Relaxed structures: amorphous SiO2/HfO2 with an oxide layer of 50% B and 50% Be

Each slab has the added oxide between SiO2 below and HfO2 above. Learned potentials melted, quenched and relaxed it. DFT then relaxed only its middle, for up to 12 steps.

A slab (B4Be4Hf24O106Si24), relaxed in r2SCAN:
162
Lattice="10.5 0 0 0 10.5 0 0 0 28" pbc="T T F"
O 2.688 8.373 5.147
O 8.114 7.74 5.245
O 5.634 8.903 5.187
O 8.917 5.226 5.48
O 0.233 7.231 5.469
O 9.83 2.774 5.692
O 2.514 5.866 5.817
Si 4.132 8.754 5.849
O 7.098 3.295 5.896
Si 9.237 6.753 5.907
O 1.936 1.716 5.968
Si 1.753 7.309 5.995
Si 7.04 8.724 5.991
O 4.945 4.82 6.138
O 4.581 2.198 6.157
Si 8.638 3.799 6.193
O 7.721 10.191 6.21
Si 0.407 1.832 6.519
O 3.812 10.216 6.457
O 10.269 0.332 6.564
Si 5.612 3.394 6.561
Si 3.354 1.25 6.669
Si 3.883 5.871 6.712
O 4.424 7.41 6.737
Si 8.854 0.055 7.323
O 9.16 6.843 7.53
O 6.888 8.104 7.513
O 1.863 7.658 7.614
O 8.757 3.938 7.82
O 0.353 2.418 8.057
O 3.043 1.366 8.237
O 8.46 1.379 8.173
O 5.71 3.415 8.165
O 3.432 5.638 8.267
Si 8.254 7.881 8.385
O 9.001 9.326 8.367
Si 9.342 2.672 8.651
Si 2.546 6.866 8.892
Si 5.328 3.471 9.737
Si 3.029 1.828 9.771
O 7.863 7.242 9.797
O 3.49 7.855 9.785
O 2.182 3.217 9.869
O 1.717 5.918 9.907
O 4.605 2.08 10.145
O 9.248 2.911 10.226
O 6.73 3.693 10.43
O 4.249 4.526 10.523
Si 2.539 4.642 10.526
O 2.411 0.787 10.804
Si 8.157 3.681 11.171
O 8.667 5.194 11.339
Si 8.223 6.754 11.307
Si 3.941 8.229 11.33
O 5.199 9.261 11.539
O 9.454 7.675 11.715
O 2.629 8.998 11.932
O 2.04 4.752 12.052
O 4.375 6.875 12.113
Si 2.582 0.092 12.271
O 6.988 6.936 12.321
Be 4.535 3.882 12.405
O 8.002 2.876 12.533
B 10.216 8.241 12.679
O 6.792 0.52 12.82
O 5.668 4.678 12.844
O 3.982 0.465 13.001
O 3.408 3.088 12.967
B 2.237 3.729 12.976
Si 5.651 6.265 12.958
O 9.855 9.52 13.044
Si 5.41 10.11 12.966
O 1.223 0.515 13.095
O 0.723 7.512 13.204
B 10.392 0.228 13.288
Si 7.783 1.615 13.521
O 9.502 1.261 13.7
O 1.188 3.543 13.83
O 5.514 9.207 14.276
Be 0.498 4.785 14.478
O 3.169 7.789 14.483
Be 0.019 2.564 14.572
O 5.518 6.597 14.56
Si 1.616 7.565 14.57
O 9.69 4.014 14.837
O 7.13 2.07 14.902
Be 4.654 8.033 14.907
O 1.237 5.998 15.174
O 7.938 5.439 15.51
O 0.913 8.7 15.497
B 8.642 4.321 15.662
O 0.531 1.875 15.804
Hf 6.288 6.098 16.407
O 5.156 7.954 16.597
O 5.31 0.54 16.841
O 8.381 3.491 16.767
O 5.709 4.1 16.771
Hf 6.608 2.212 16.867
O 7.881 0.474 17.008
O 2.872 4.01 16.991
O 2.717 7.535 17.123
O 7.655 7.633 17.051
O 2.425 0.505 17.217
Hf 1.478 2.43 17.346
Hf 1.691 5.766 17.256
Hf 1.484 9.177 17.311
Hf 6.508 9.406 17.253
O 0.368 4.306 17.617
O 0.279 7.051 17.857
O 10.264 9.501 18.219
O 5.305 5.965 18.346
Hf 4.296 4.089 18.441
Hf 4.028 0.616 18.514
Hf 4.118 7.612 18.545
Hf 9.035 7.592 18.516
Hf 9.091 0.564 18.586
O 10.442 2.053 18.634
O 5.255 2.315 18.554
Hf 9.206 3.857 18.593
O 5.243 9.345 18.796
O 7.878 2.306 18.988
O 8.33 5.705 18.96
O 2.802 5.758 19.014
O 7.866 9.318 19.036
O 2.799 2.317 19.051
O 2.713 9.241 19.052
O 3.921 0.526 20.678
O 9.17 0.528 20.677
O 3.916 4.036 20.675
O 9.167 4.028 20.678
O 3.922 7.528 20.676
O 9.171 7.531 20.675
O 1.395 0.53 20.873
O 6.645 0.528 20.869
O 1.391 4.029 20.873
O 6.641 4.03 20.872
O 1.397 7.531 20.867
O 6.646 7.531 20.875
Hf 2.507 2.28 21.162
Hf 7.759 2.28 21.162
Hf 2.51 5.78 21.16
Hf 7.758 5.78 21.161
Hf 2.514 9.281 21.161
Hf 7.763 9.28 21.162
Hf 5.178 0.528 22.259
Hf 10.425 0.527 22.261
Hf 5.171 4.03 22.259
Hf 10.421 4.028 22.261
Hf 5.175 7.529 22.261
Hf 10.428 7.529 22.257
O 3.881 2.285 22.63
O 9.13 2.28 22.634
O 3.878 5.783 22.636
O 9.131 5.782 22.632
O 3.887 9.279 22.635
O 9.137 9.281 22.635
O 1.071 2.278 22.689
O 6.321 2.278 22.684
O 1.072 5.78 22.683
O 6.32 5.778 22.686
O 1.078 9.278 22.684
O 6.328 9.281 22.687

A slab (B4Be4Hf24O106Si24), relaxed in r2SCAN:
162
Lattice="10.5 0 0 0 10.5 0 0 0 28" pbc="T T F"
O 8.064 9.692 5.198
O 6.904 7.275 5.44
O 8.141 2.042 5.64
O 1.685 6.778 5.709
O 9.667 7.594 5.714
O 1.143 9.414 5.703
O 4.306 6.373 5.836
Si 8.178 8.204 5.903
O 1.596 1.596 6.017
O 2.412 4.269 6.077
Si 8.206 0.493 6.193
Si 0.683 7.931 6.237
O 10.346 3.455 6.392
Si 2.838 5.842 6.363
Si 5.647 7.048 6.492
Si 0.858 0.258 6.585
O 9.749 0.4 6.707
Si 1.409 3.101 6.65
Si 8.802 3.103 6.716
O 8.108 4.556 6.891
O 5.395 8.51 7.221
O 6.993 0.261 7.288
O 7.948 8.412 7.524
O 6.148 6.028 7.64
O 0.767 7.976 7.867
O 2.857 6.079 7.957
Si 6.639 9.309 7.956
O 8.52 2.298 8.113
O 1.36 10.481 8.108
O 1.627 2.932 8.237
Si 7.375 5.182 8.208
O 8.437 6.273 8.96
Si 0.899 9.18 8.958
O 6.852 3.969 9.142
O 9.784 9.05 9.307
Si 8.224 3.007 9.522
Si 2.957 5.57 9.514
O 6.282 9.201 9.535
Si 0.89 3.599 9.611
O 1.389 5.119 9.645
Si 9.165 7.571 9.742
O 9.736 3.628 9.762
O 3.176 7.011 10.232
O 3.908 4.533 10.262
O 1.626 9.164 10.34
O 10.399 6.969 10.602
O 7.81 2.056 10.761
Si 6.617 8.269 10.837
O 6.026 6.747 10.899
O 8.181 8.125 10.89
O 1.403 3.045 11.071
Si 2.565 8.15 11.112
O 3.689 9.194 11.536
Be 4.189 4.182 11.819
B 6.413 5.827 11.85
O 7.755 5.601 12.159
Si 0.19 6.787 12.155
O 6.17 8.984 12.225
Si 7.843 1.906 12.367
O 4.506 2.642 12.404
Si 1.446 4.006 12.397
O 0.331 5.204 12.379
O 1.746 7.461 12.394
O 5.415 5.172 12.566
O 2.828 4.812 12.736
Si 4.657 9.094 12.782
O 9.244 1.296 12.872
O 6.66 0.999 13.049
O 7.534 3.287 13.105
O 9.687 7.532 13.153
Si 5.079 1.591 13.415
O 1.035 3.081 13.643
Si 8.044 4.736 13.561
O 4.271 7.793 13.636
O 4.555 10.491 13.58
Be 5.509 5.262 14.148
B 9.377 0.956 14.213
Hf 2.875 6.52 14.191
O 9.389 4.442 14.416
O 7.009 5.492 14.559
O 8.883 10.236 14.606
Si 0.011 3.33 14.875
O 0.993 6.888 14.948
O 5.231 1.891 14.981
Hf 9.506 8.247 14.971
Hf 6.651 10.175 15.046
O 9.848 1.842 15.119
O 4.269 5.323 15.116
O 7.335 8.292 15.138
Be 7.341 6.657 15.71
O 2.832 7.815 15.929
O 0.894 3.734 16.146
B 1.42 7.636 16.122
O 8.949 6.782 16.231
O 4.964 9.892 16.157
O 0.55 8.843 16.262
O 7.009 0.613 16.681
O 6.321 6.189 16.753
Hf 4.913 1.65 17.049
O 6.025 3.358 17.156
Hf 4.582 4.957 17.225
O 3.253 2.708 17.42
O 1.115 6.873 17.387
Hf 3.996 8.759 17.4
O 9.332 0.114 17.689
O 9.366 3.181 17.749
O 2.655 10.063 17.842
O 4.317 6.848 17.944
Hf 1.27 3.299 18.036
O 2.593 5.03 18.016
B 1.517 5.826 18.142
Be 9.404 1.665 18.202
Hf 9.489 6.889 18.181
Hf 0.694 10.053 18.177
O 7.989 8.25 18.38
Hf 7.532 3.55 18.596
Hf 6.38 6.921 18.598
Hf 7.377 10.375 18.582
O 8.159 5.514 18.71
O 5.575 1.194 18.848
O 0.529 1.558 18.826
O 0.442 5.216 18.821
O 5.563 8.838 18.866
O 5.629 4.976 19.027
O 0.074 8.449 19.052
O 8.144 1.649 19.173
O 1.556 3.322 20.632
O 6.811 3.319 20.641
O 1.56 6.818 20.632
O 6.811 6.812 20.637
O 1.556 10.315 20.632
O 6.805 10.322 20.639
O 4.281 3.318 20.826
O 9.532 3.322 20.837
O 4.284 6.818 20.834
O 9.533 6.822 20.829
O 4.28 10.321 20.834
O 9.526 10.318 20.824
Hf 0.141 1.568 21.112
Hf 5.396 1.57 21.123
Hf 0.147 5.072 21.118
Hf 5.398 5.067 21.12
Hf 0.145 8.572 21.114
Hf 5.394 8.569 21.12
Hf 2.808 3.318 22.216
Hf 8.06 3.319 22.227
Hf 2.808 6.817 22.22
Hf 8.061 6.819 22.222
Hf 2.805 10.318 22.219
Hf 8.059 10.318 22.221
O 1.509 1.568 22.585
O 3.95 1.573 22.644
O 6.762 1.573 22.6
O 9.204 1.564 22.64
O 1.51 5.074 22.595
O 3.953 5.064 22.639
O 6.763 5.068 22.598
O 9.206 5.074 22.645
O 1.513 8.57 22.589
O 3.954 8.568 22.645
O 6.765 8.568 22.591
O 9.207 8.571 22.642

A slab (B4Be4Hf24O106Si24), relaxed in r2SCAN:
162
Lattice="10.5 0 0 0 10.5 0 0 0 28" pbc="T T F"
O 3.106 8.949 5.288
O 0.48 10.253 5.317
O 5.95 8.423 5.439
O 4.925 0.256 5.769
O 8.492 9.428 5.876
O 8.967 1.576 6.017
Si 4.584 9.181 5.966
Si 1.683 9.349 6.011
O 7.892 6.78 6.114
Si 9.61 0.079 6.195
Si 7.364 8.308 6.283
O 0.907 7.991 6.404
O 6.48 2.259 6.532
O 8.209 4.13 6.708
O 10.202 5.732 6.827
Si 8.014 2.541 6.939
Si 5.309 1.259 6.973
Si 8.597 5.654 7.058
O 3.987 2.076 7.341
O 2.145 10.183 7.323
Si 0.682 6.831 7.483
O 4.511 8.769 7.56
O 10.131 0.107 7.753
O 2.105 6.207 7.854
O 7.072 8.589 7.867
O 5.833 0.377 8.235
Si 1.116 0.447 8.316
O 1.533 2.036 8.301
O 8.243 2.182 8.511
Si 3.064 2.583 8.539
Si 5.747 9.278 8.505
O 3.358 4.165 8.607
O 8.265 6.064 8.608
O 0.012 7.313 8.887
Si 2.675 5.5 9.174
Si 9.152 6.888 9.66
O 1.581 10.295 9.73
Si 8.654 1.65 9.981
O 3.709 2.114 9.963
O 1.311 4.895 9.953
O 7.966 0.185 10.117
O 5.299 9.047 10.069
O 10.248 1.384 10.213
O 8.145 8.044 10.165
O 3.543 6.2 10.314
Si 0.574 0.157 10.921
Si 8.518 9.404 10.913
O 9.671 6.133 10.962
O 10.095 9.401 11.13
O 8.311 2.572 11.259
Si 0.5 5.273 11.304
Si 4.35 9.271 11.441
Si 4.169 1.781 11.451
O 3.039 8.326 11.546
O 3.741 0.243 11.633
Si 3.027 6.727 11.801
O 5.747 1.757 11.904
O 10.345 4.027 12.124
O 1.533 6.186 12.149
O 7.731 4.792 12.22
O 1.171 0.494 12.338
Be 6.635 8.326 12.313
O 7.82 9.313 12.342
Si 8.8 3.593 12.422
O 3.573 2.906 12.515
O 5.321 8.914 12.665
O 6.976 6.964 12.821
B 6.949 5.6 12.923
O 4.009 6.269 12.957
B 5.975 1.496 13.255
O 7.059 0.901 13.713
Be 7.662 10.052 13.679
B 4.113 2.921 13.783
Be 4.569 5.198 13.788
Si 0.92 0.5 13.929
O 8.681 3.161 14.001
O 6.123 5.214 13.953
O 9.844 0.903 14.185
O 5 1.943 14.175
O 1.925 1.623 14.432
O 3.995 4.017 14.633
O 1.101 9.641 14.764
O 7.607 9.028 14.866
O 8.387 6.33 15.003
Hf 6.642 7.115 14.958
Si 9.122 2.039 15.102
O 0.474 5.162 15.098
Si 9.845 6.138 15.63
Be 2.518 1.649 15.721
O 8.11 1.36 16.179
O 10.157 2.596 16.269
O 10.33 7.573 16.279
O 5.624 5.97 16.406
O 2.605 2.928 16.593
O 5.955 8.377 16.599
O 2.724 0.398 16.674
Hf 1.007 9.336 16.727
O 5.87 0.387 16.844
O 2.788 8.265 16.754
Hf 7.661 9.797 16.763
Hf 0.931 4.239 16.922
Hf 4.352 4.288 16.893
O 2.666 5.438 16.857
O 9.671 10.154 17.021
O 9.554 5.356 17.086
Hf 4.327 9.523 17.231
O 6.401 3.649 17.279
O 7.96 7.923 18.04
Hf 9.665 1.478 18.119
B 7.434 4.035 18.11
Hf 6.064 6.898 18.207
Hf 6.199 1.748 18.276
O 4.369 2.744 18.308
Hf 2.652 6.872 18.284
Hf 9.784 6.964 18.322
Hf 2.542 1.68 18.354
O 0.802 2.797 18.466
O 0.921 8.077 18.504
O 0.957 0.27 18.63
O 8.103 2.928 18.586
O 4.436 8.051 18.646
O 7.802 0.333 18.697
O 7.541 5.295 18.667
O 0.939 5.525 18.714
O 4.447 5.481 18.682
O 4.266 0.258 18.805
O 2.619 1.399 20.379
O 6.121 1.399 20.383
O 9.621 1.4 20.383
O 6.121 6.647 20.386
O 2.622 6.651 20.388
O 9.624 6.651 20.385
O 2.624 4.123 20.578
O 6.123 4.12 20.579
O 9.624 4.124 20.583
O 2.624 9.372 20.581
O 6.124 9.37 20.577
O 9.622 9.372 20.579
Hf 0.873 5.239 20.87
Hf 4.374 5.237 20.868
Hf 7.874 5.236 20.867
Hf 0.872 10.487 20.864
Hf 4.375 10.485 20.863
Hf 7.874 10.486 20.866
Hf 2.623 2.648 21.965
Hf 6.122 2.648 21.969
Hf 9.623 2.648 21.969
Hf 2.622 7.901 21.973
Hf 6.123 7.899 21.969
Hf 9.622 7.9 21.97
O 0.873 1.353 22.336
O 4.373 1.353 22.334
O 7.874 1.353 22.34
O 0.872 6.605 22.344
O 4.374 6.603 22.341
O 7.873 6.604 22.339
O 0.876 3.794 22.393
O 4.373 3.794 22.393
O 7.872 3.794 22.395
O 0.872 9.047 22.392
O 4.374 9.046 22.393
O 7.871 9.045 22.394

A slab (B4Be4Hf24O106Si24), relaxed in r2SCAN:
162
Lattice="10.5 0 0 0 10.5 0 0 0 28" pbc="T T F"
O 5.563 3.87 5.125
O 8.309 4.967 5.139
O 2.836 3.386 5.359
O 0.028 6.51 5.398
O 0.514 9.245 5.514
O 0.252 3.848 5.622
O 1.137 1.319 5.816
Si 7.028 4.199 5.826
Si 9.777 5.136 5.861
O 6.629 0.207 6.019
O 9.182 0.542 6.038
O 7.637 2.713 6.035
Si 4.324 3.213 6.001
O 4.456 1.588 6.129
Si 1.472 2.885 6.095
Si 0.607 7.782 6.228
O 4.326 9.26 6.178
Si 0.201 0.11 6.349
Si 7.81 1.194 6.534
O 2.194 7.564 6.547
Si 5.103 0.162 6.571
O 6.644 5.121 7.122
Si 3.623 8.075 7.117
O 4.559 6.758 7.331
O 4.365 4.037 7.423
O 9.522 5.233 7.448
O 10.154 7.907 7.552
O 1.792 2.909 7.687
Si 5.218 5.362 7.89
O 0.399 10.289 7.971
O 7.838 1.337 8.136
O 5.194 0.178 8.179
O 3.38 8.829 8.543
Si 10.381 8.952 8.784
Si 9.382 4.87 8.988
Si 1.792 3.754 9.15
O 8.439 3.6 9.305
Si 4.171 10.016 9.265
O 0.408 4.544 9.395
O 8.873 8.907 9.414
Si 7.694 2.181 9.508
O 5.431 5.518 9.462
O 2.982 0.508 9.634
O 2.97 4.841 9.605
O 8.737 6.167 9.696
O 6.117 2.433 9.908
O 0.843 8.501 10.011
O 1.895 2.693 10.329
Si 8.439 7.618 10.325
Si 4.253 5.255 10.541
O 4.91 9.486 10.603
O 6.897 7.783 10.713
O 8.34 1.396 10.788
Si 2.615 1.395 10.918
Si 5.376 2.6 11.362
O 4.825 4.112 11.538
O 1.196 6.386 11.519
O 4.082 6.557 11.498
Si 0.489 7.825 11.453
O 4.069 1.697 11.597
O 9.386 7.699 11.644
Si 6.047 8.869 11.553
O 1.638 0.747 11.961
O 6.991 10.046 12.108
Si 7.652 1.029 12.229
O 6.476 2.156 12.466
B 1.555 5.551 12.534
O 0.802 4.404 12.69
O 0.937 8.695 12.719
O 5.512 8.082 12.895
Si 3.872 6.924 13.095
Be 1.204 0.846 13.357
O 2.599 5.824 13.359
O 8.594 1.013 13.51
B 1.991 9.032 13.49
O 3.148 8.336 13.551
Si 0.379 3.633 14.025
O 0.452 2.009 14.062
O 1.802 10.18 14.244
O 4.795 6.385 14.417
O 9.36 3.953 14.512
Hf 6.36 7.828 14.809
O 7.893 6.658 14.921
O 4.946 1.016 15.058
O 1.395 4.031 15.228
Hf 9.117 1.738 15.323
B 6.212 0.579 15.383
O 6.471 9.737 15.366
B 4.07 1.945 15.504
O 4.085 3.333 15.604
Be 2.352 10.438 15.657
O 2.786 1.479 15.825
O 7.146 1.479 15.798
Be 2.422 3.09 16.029
Hf 8.463 5.13 16.094
Be 1.268 5.268 16.15
Hf 4.692 5.336 16.208
O 6.523 4.462 16.524
O 9.888 0.48 16.618
O 2.683 5.696 16.613
O 2.373 9.242 16.585
O 5.778 7.226 16.655
O 8.82 3.148 16.805
O 10.374 5.622 16.788
O 2.212 3.315 17.529
Hf 7.066 2.715 17.792
O 5.37 1.644 17.925
O 8.125 6.238 18.076
O 4.596 5.75 18.265
Hf 2.437 8.809 18.399
O 3.492 0.175 18.554
Hf 9.775 0.37 18.605
O 7.733 0.864 18.608
Hf 2.63 5.052 18.619
Hf 6.23 6.986 18.628
O 1.42 6.854 18.726
Hf 5.759 10.399 18.741
Hf 10.095 5.951 18.824
Hf 2.616 1.909 18.909
O 7.149 8.792 19.018
O 0.675 1.598 19.05
O 4.472 8.525 19.063
O 0.56 9.319 19.096
O 0.657 4.376 19.233
O 3.834 3.531 19.326
O 7.569 3.775 19.281
O 2.394 5.189 20.826
O 5.893 5.188 20.826
O 9.396 5.194 20.832
O 2.385 10.439 20.813
O 5.89 10.436 20.812
O 9.388 10.44 20.813
O 2.389 2.662 21.018
O 5.892 2.661 21.015
O 9.391 2.666 21.021
O 2.393 7.909 21.01
O 5.892 7.907 21.011
O 9.393 7.912 21.019
Hf 0.642 3.78 21.314
Hf 4.141 3.777 21.307
Hf 7.641 3.78 21.312
Hf 0.643 9.027 21.295
Hf 4.142 9.026 21.293
Hf 7.641 9.025 21.297
Hf 2.388 1.187 22.401
Hf 5.89 1.187 22.4
Hf 9.389 1.187 22.402
Hf 2.395 6.443 22.408
Hf 5.892 6.441 22.409
Hf 9.394 6.444 22.415
O 0.639 2.334 22.835
O 4.139 2.335 22.83
O 7.638 2.334 22.834
O 0.65 5.147 22.79
O 4.145 5.146 22.781
O 7.643 5.146 22.787
O 0.646 7.59 22.828
O 4.143 7.591 22.829
O 7.641 7.589 22.83
O 0.637 10.393 22.77
O 4.14 10.394 22.764
O 7.638 10.393 22.769

A slab (B4Be4Hf24O106Si24), relaxed in r2SCAN:
162
Lattice="10.5 0 0 0 10.5 0 0 0 28" pbc="T T F"
O 8.124 0.929 5.201
O 7.974 6.078 5.345
O 9.106 3.44 5.402
O 7.489 8.835 5.418
O 5.513 0.102 5.514
O 0.269 1.223 5.473
Si 9.298 1.867 5.839
Si 7.098 10.354 5.863
O 2.879 0.58 6.013
O 4.642 2.486 6.106
Si 8.251 4.642 6.124
O 5.643 7.14 6.138
Si 7.268 7.373 6.099
O 6.774 4.021 6.323
O 1.047 9.253 6.278
Si 1.318 0.357 6.394
Si 4.408 0.924 6.398
O 4.247 4.987 6.36
O 2.831 7.26 6.457
Si 5.257 3.793 6.792
Si 4.265 6.544 6.78
Si 1.547 7.996 7.184
O 7.22 0.104 7.475
O 9.171 1.807 7.459
O 9.016 5.047 7.513
O 0.276 7.023 7.467
O 8.074 7.434 7.532
O 1.049 0.831 7.931
O 4.71 0.629 7.988
Si 9.333 6.546 8.087
O 5.75 8.758 8.291
O 5.366 3.629 8.405
O 4.401 6.579 8.402
Si 6.03 10.327 8.528
Si 10.263 1.562 8.612
O 2.059 8.61 8.591
O 2.837 3.448 8.965
Si 5.14 7.677 9.338
O 0.259 2.909 9.355
Si 4.364 3.615 9.649
O 9.608 0.536 9.693
O 9.099 6.543 9.677
O 6.408 0.337 9.99
Si 1.693 3.083 10.077
Si 2.506 8.438 10.115
O 4.098 8.537 10.231
O 6.095 6.943 10.396
O 4.815 2.368 10.597
O 4.412 4.92 10.6
O 2.088 6.939 10.561
O 9.941 8.647 10.777
O 2.027 1.738 10.92
O 1.935 9.608 11.041
O 1.683 4.294 11.137
Si 9.406 7.152 11.138
Si 9.531 10.184 11.056
Si 5.898 1.314 11.174
Si 1.509 5.821 11.545
Si 5.529 5.803 11.454
O 10.448 6.056 11.702
Si 1.683 0.47 11.849
O 6.766 4.865 11.78
O 7.108 2.134 11.921
O 8.216 10.253 11.95
O 0.049 0.475 12.134
O 5.136 0.371 12.266
Be 6.775 3.565 12.478
O 8.509 7.292 12.495
O 4.757 6.475 12.706
O 2.099 6.087 13.052
O 2.427 0.395 13.259
Be 3.511 6.772 13.429
Hf 8.461 1.005 13.486
Si 5.183 0.314 13.874
O 6.405 3.545 13.973
Si 9.18 6.944 13.957
O 0.25 7.453 14.061
O 1.677 2.982 14.159
O 6.679 0.86 14.323
O 9.156 2.727 14.251
O 9.171 5.32 14.251
B 1.441 6.716 14.304
O 4.468 1.665 14.58
O 4.735 9.463 14.561
O 2.731 7.416 14.736
Be 5.948 2.295 14.849
Hf 2.415 1.361 14.935
O 9.089 10.216 14.94
Hf 0.204 3.929 14.992
O 8.207 7.555 15.1
O 1.27 5.694 15.347
Hf 7.652 4.261 15.356
O 0.732 0.548 15.573
B 10.215 10.213 15.707
Be 4.022 9.331 15.875
O 6.458 2.756 16.282
O 3.318 0.059 16.518
O 9.318 4.035 16.539
Hf 2.743 6.543 16.636
Hf 8.121 8.658 16.732
O 10.161 9.266 16.747
O 1.138 3.088 16.772
O 6.724 5.274 16.757
O 3.683 4.871 16.872
O 6.976 10.227 16.887
O 4.213 8.124 16.957
Hf 5.081 3.539 17.551
O 3.166 2.501 17.837
B 2.043 3.296 17.801
O 1.425 7.165 17.926
O 6.368 7.793 17.916
B 5.185 8.47 17.905
O 8.916 7.258 18.057
O 8.845 1.904 18.309
Hf 10.007 3.417 18.282
Hf 3.518 0.509 18.449
Hf 7.288 0.766 18.497
O 5.367 1.65 18.501
Hf 7.273 6.016 18.534
Hf 0.149 8.5 18.569
O 4.984 9.526 18.782
O 1.53 3.972 18.862
O 1.767 9.842 18.943
O 5.627 4.674 19.008
O 8.701 4.661 19.031
O 8.697 9.713 18.961
O 0.015 0.643 20.631
O 3.515 0.65 20.627
O 7.015 0.651 20.629
O 0.018 5.893 20.634
O 3.515 5.902 20.632
O 7.014 5.903 20.635
O 0.017 3.368 20.825
O 3.516 3.376 20.828
O 7.019 3.377 20.823
O 0.015 8.617 20.816
O 3.516 8.624 20.829
O 7.015 8.624 20.828
Hf 1.766 4.489 21.117
Hf 5.267 4.493 21.113
Hf 8.769 4.491 21.116
Hf 1.764 9.738 21.109
Hf 5.265 9.741 21.115
Hf 8.766 9.74 21.11
Hf 0.015 1.9 22.216
Hf 3.514 1.903 22.213
Hf 7.016 1.907 22.212
Hf 0.016 7.155 22.214
Hf 3.515 7.153 22.218
Hf 7.015 7.156 22.219
O 1.764 0.608 22.581
O 5.263 0.613 22.584
O 8.764 0.61 22.583
O 1.763 3.05 22.645
O 5.268 3.053 22.637
O 8.766 3.052 22.642
O 1.768 5.86 22.588
O 5.264 5.862 22.587
O 8.766 5.862 22.587
O 1.76 8.302 22.64
O 5.266 8.304 22.646
O 8.769 8.304 22.639

A slab (B4Be4Hf24O106Si24), relaxed in r2SCAN:
162
Lattice="10.5 0 0 0 10.5 0 0 0 28" pbc="T T F"
O 7.371 4.934 5.248
O 4.651 5.591 5.22
O 6.246 7.569 5.435
O 1.428 1.684 5.495
O 9.384 2.866 5.49
O 2.756 3.813 5.456
Si 6.162 5.963 5.737
O 9.777 0.232 5.76
O 4.251 1.66 5.922
Si 3.29 5.213 6.039
Si 10.389 1.69 6.064
Si 2.782 2.344 6.144
O 6.855 2.518 6.1
Si 8.045 3.649 6.077
O 2.093 6.323 6.051
O 6.211 10.37 6.061
O 8.3 8.687 6.208
O 0.492 8.458 6.398
Si 6.706 8.83 6.381
Si 5.757 1.38 6.535
Si 9.676 9.382 6.644
Si 1.117 7.121 7.09
O 6.214 5.723 7.343
O 8.59 4.231 7.516
O 3.717 4.89 7.569
O 10.267 6.33 7.576
O 10.495 1.789 7.695
O 2.528 2.356 7.763
O 6.161 8.542 7.878
O 5.701 1.542 8.148
O 9.468 9.701 8.214
Si 9.78 4.975 8.342
O 0.676 4.146 8.38
Si 5.046 5.304 8.375
O 2.06 7.514 8.361
Si 1.121 2.605 8.537
O 5.487 4.001 9.229
O 4.482 6.42 9.349
O 2.339 10.091 9.278
Si 5.409 2.405 9.449
Si 6.425 8.725 9.544
Si 1.826 8.541 9.662
Si 9.437 9.573 9.769
O 9.438 5.236 9.935
O 4.004 1.851 10.002
O 1.451 1.962 10.004
O 7.931 9.042 10.032
O 0.237 8.665 10.145
Si 2.698 0.909 10.178
O 5.347 9.782 10.241
O 9.499 0.564 10.325
O 6.597 2.065 10.479
B 5.095 6.677 10.518
O 6.238 7.378 10.468
O 2.649 8.053 10.91
O 9.502 3.033 11.242
Si 9.876 4.608 11.413
Si 9.532 1.479 11.632
O 3.122 0.241 11.668
O 4.458 6.298 11.663
Si 4.705 10.091 11.741
O 0.895 4.767 11.858
Si 6.718 1.806 12.046
Be 3.52 7.759 12.068
O 5.581 0.734 12.512
O 0.297 1.002 12.469
O 8.15 1.197 12.455
O 4.639 8.76 12.618
O 8.961 5.208 12.659
O 6.583 3.277 12.772
Be 1.739 4.397 13.05
O 3.288 4.366 13.119
Si 4.112 5.688 13.153
O 3.03 6.948 13.485
Hf 1.547 0.226 13.712
B 6.839 3.253 14.101
O 5.372 6.003 14.054
Si 8.587 5.569 14.18
O 2.399 9.03 14.247
O 2.337 1.905 14.286
O 7.843 6.999 14.28
B 3.154 7.97 14.432
O 1.147 4.002 14.521
O 6.488 2.122 14.786
O 7.504 4.306 14.75
B 1.724 2.85 14.995
Hf 6.124 7.601 14.992
O 0.191 10.169 14.986
O 6.902 9.824 15.074
O 4.415 0.196 15.344
Si 5.944 0.657 15.273
O 9.685 5.592 15.377
O 4.045 7.923 15.485
O 1.494 2.74 16.353
O 6.269 6.267 16.49
Hf 0.406 4.506 16.601
O 2.094 0.325 16.839
O 9.156 0.674 16.794
O 6.224 0.935 16.88
O 9.081 3.593 16.887
Hf 3.653 9.587 16.924
Hf 0.311 9.812 16.876
O 2.381 5.191 17.001
O 1.71 8.322 17.046
O 5.353 3.83 17.063
Hf 7.245 4.5 17.063
O 6.026 8.663 17.189
Hf 7.677 9.857 17.177
Be 3.842 4.406 17.633
O 9.207 8.478 17.738
Hf 1.993 1.853 18.212
Hf 2.267 6.8 18.187
Hf 5.441 2.121 18.305
Hf 9.163 2.057 18.282
Hf 5.624 7.017 18.272
O 3.577 3.053 18.407
O 3.863 8.116 18.364
O 7.304 2.999 18.512
O 0.433 3.156 18.491
O 0.246 6.182 18.459
O 4.006 0.479 18.578
O 0.374 0.494 18.709
O 4.095 5.65 18.677
O 7.368 5.813 18.68
Be 9.531 7.213 18.693
O 7.562 0.373 18.833
O 5.677 1.681 20.35
O 9.186 1.684 20.348
O 9.183 6.935 20.35
O 2.182 1.682 20.356
O 2.183 6.931 20.352
O 5.68 6.932 20.352
O 2.181 4.409 20.546
O 5.678 4.41 20.541
O 9.179 4.412 20.543
O 2.183 9.658 20.544
O 5.679 9.66 20.548
O 9.182 9.664 20.544
Hf 0.433 0.28 20.837
Hf 3.93 0.278 20.841
Hf 7.43 0.277 20.835
Hf 0.429 5.529 20.836
Hf 3.929 5.529 20.837
Hf 7.429 5.529 20.835
Hf 2.18 2.944 21.938
Hf 5.678 2.943 21.931
Hf 9.18 2.942 21.93
Hf 2.18 8.194 21.935
Hf 5.68 8.193 21.936
Hf 9.181 8.196 21.932
O 0.43 1.654 22.307
O 3.931 1.655 22.31
O 7.431 1.654 22.301
O 0.431 6.906 22.304
O 3.93 6.904 22.307
O 7.432 6.904 22.304
O 0.428 4.095 22.361
O 3.93 4.096 22.363
O 7.427 4.093 22.357
O 0.431 9.347 22.362
O 3.929 9.345 22.368
O 7.431 9.345 22.361
